Relaxed structures: P63/mmc WS2(0001) on P-3m1 La2O2S(0001)

7 cells of WS2(0001) on 4 of La2O2S(0001), with [41-50] along [11-20]; the film is strained by −3.5% and −3.5% in the plane and +2.4% along its normal. The learned potential PET-MAD placed the film on the substrate, for up to three pairs of terminations. DFT then relaxed up to 6 Å on each side of the interface, with the rest of the substrate held and the rest of the film rigid, and the same atoms of each slab alone.

The strained slab of P63/mmc WS2(0001) alone (56 S and 28 W atoms), relaxed in r2SCAN+rVV10:
84
Lattice="8.0848 0 0 -4.0424 7.0017 0 0 0 35.84" pbc="T T F"
S 5.502 0.354 6.836
S 0.305 1.355 6.836
S 3.192 2.355 6.836
S 6.08 3.355 6.836
S 0.882 4.355 6.836
S 3.77 5.356 6.836
S -1.428 6.356 6.837
W 3.771 0.688 8.44
W 6.659 1.688 8.439
W 1.462 2.688 8.439
W 4.349 3.689 8.439
W -0.848 4.689 8.439
W 2.039 5.689 8.439
W -3.158 6.689 8.439
S 5.503 0.355 10.043
S 0.305 1.355 10.043
S 3.193 2.355 10.043
S 6.08 3.355 10.043
S 0.883 4.356 10.043
S 3.77 5.356 10.043
S -1.427 6.356 10.043
S 3.775 0.694 13.136
S 6.662 1.694 13.136
S 1.465 2.694 13.136
S 4.352 3.695 13.136
S -0.845 4.695 13.136
S 2.042 5.695 13.136
S -3.155 6.695 13.136
W 5.506 0.359 14.736
W 0.309 1.36 14.736
W 3.196 2.36 14.736
W 6.084 3.36 14.736
W 0.886 4.36 14.736
W 3.774 5.361 14.736
W -1.424 6.361 14.736
S 3.774 0.694 16.337
S 6.661 1.694 16.337
S 1.464 2.695 16.337
S 4.351 3.695 16.337
S -0.846 4.695 16.337
S 2.041 5.695 16.337
S -3.156 6.696 16.337
S 5.494 0.355 19.504
S 0.297 1.355 19.504
S 3.184 2.355 19.504
S 6.072 3.356 19.504
S 0.874 4.356 19.504
S 3.762 5.356 19.504
S -1.436 6.356 19.504
W 3.762 0.689 21.103
W 6.649 1.689 21.103
W 1.452 2.689 21.103
W 4.339 3.69 21.103
W -0.858 4.69 21.103
W 2.03 5.69 21.103
W -3.168 6.69 21.103
S 5.495 0.356 22.703
S 0.298 1.356 22.703
S 3.185 2.356 22.703
S 6.073 3.357 22.703
S 0.875 4.357 22.703
S 3.763 5.357 22.703
S -1.435 6.357 22.703
S 3.769 0.68 25.771
S 6.656 1.68 25.771
S 1.458 2.68 25.771
S 4.346 3.681 25.771
S -0.851 4.681 25.771
S 2.036 5.681 25.771
S -3.161 6.681 25.771
W 5.501 0.345 27.372
W 0.303 1.345 27.372
W 3.191 2.346 27.372
W 6.078 3.346 27.372
W 0.881 4.346 27.372
W 3.768 5.346 27.372
W -1.429 6.347 27.372
S 3.769 0.681 28.974
S 6.656 1.681 28.974
S 1.459 2.682 28.974
S 4.346 3.682 28.974
S -0.851 4.682 28.974
S 2.037 5.682 28.974
S -3.161 6.683 28.974
